Relaxed point defects in Ni2SiGe (P21/m)

Each is one defect in a periodic cell, named by the atoms that it adds and removes. Nearby atoms may have rearranged, and its site needn't be the most stable one. Unless it was free, the lattice is the bulk crystal's, which may come from another functional.

One interstitial C atom (CGe16Ni32Si16), relaxed in PBEsol with the lattice free:
65
Lattice="5.203 6.8604 -5.6651 5.1651 6.8604 5.6846 5.1651 -6.8604 5.6846" pbc="T T T"
Si 6.16 4.277 -2.399
Si 6.16 7.698 -2.399
Ni 2.52 2.603 -1.883
Ni 7.739 5.988 -1.874
Ni 7.717 2.509 -1.816
Ni 7.717 9.467 -1.816
Ni 5.205 2.578 -1.176
Ni 5.201 5.988 -1.17
Ge 3.58 4.293 -0.574
Ge 8.744 4.265 -0.574
Ge 8.744 7.711 -0.574
Ge 8.727 0.8 -0.518
Ge 3.52 1.027 -0.537
Ge 8.727 11.175 -0.518
Ge 6.822 2.576 0.523
Ge 6.833 5.988 0.492
Ni 10.387 0.836 1.114
Ni 10.375 4.242 1.074
Ni 5.213 4.291 1.096
Ni 10.375 7.733 1.074
Ni 10.387 11.139 1.114
Ni 5.192 0.963 1.195
Ni 7.834 0.849 1.819
Ni 2.666 0.87 1.796
Ni 7.882 4.29 1.815
Ni 7.882 7.685 1.815
Si 4.242 -0.873 2.29
Si 9.426 -0.873 2.346
Si 9.418 2.546 2.339
Si 9.443 5.988 2.333
Si 9.418 9.429 2.339
Si 4.23 2.631 2.379
Si 11.307 4.21 3.226
Si 11.307 7.766 3.226
Si 6.101 -2.612 3.308
Si 6.101 0.866 3.308
Si 6.145 4.291 3.285
Si 6.145 7.685 3.285
C 10.836 5.988 3.719
Ni 7.69 -0.873 3.813
Ni 7.685 2.512 3.801
Ni 12.873 5.988 3.802
Ni 7.704 5.988 3.876
Ni 5.135 -4.35 4.53
Ni 5.147 -0.873 4.484
Ni 10.37 2.537 4.508
Ni 5.135 2.605 4.53
Ni 5.169 5.988 4.523
Ge 8.745 0.822 5.111
Ge 8.685 4.088 5.148
Ni 9.852 5.988 5.339
Ge 6.769 -0.873 6.141
Ge 6.777 -4.292 6.172
Ge 6.777 2.547 6.172
Ge 11.987 2.539 6.208
Ge 6.815 5.988 6.186
Ge 11.956 5.988 6.263
Ni 10.378 0.824 6.781
Ni 10.357 4.152 6.88
Ni 7.827 -2.566 7.435
Ni 7.827 0.821 7.435
Ni 7.831 4.245 7.48
Ni 12.999 4.266 7.503
Si 9.429 -0.873 8.02
Si 9.395 2.484 8.063
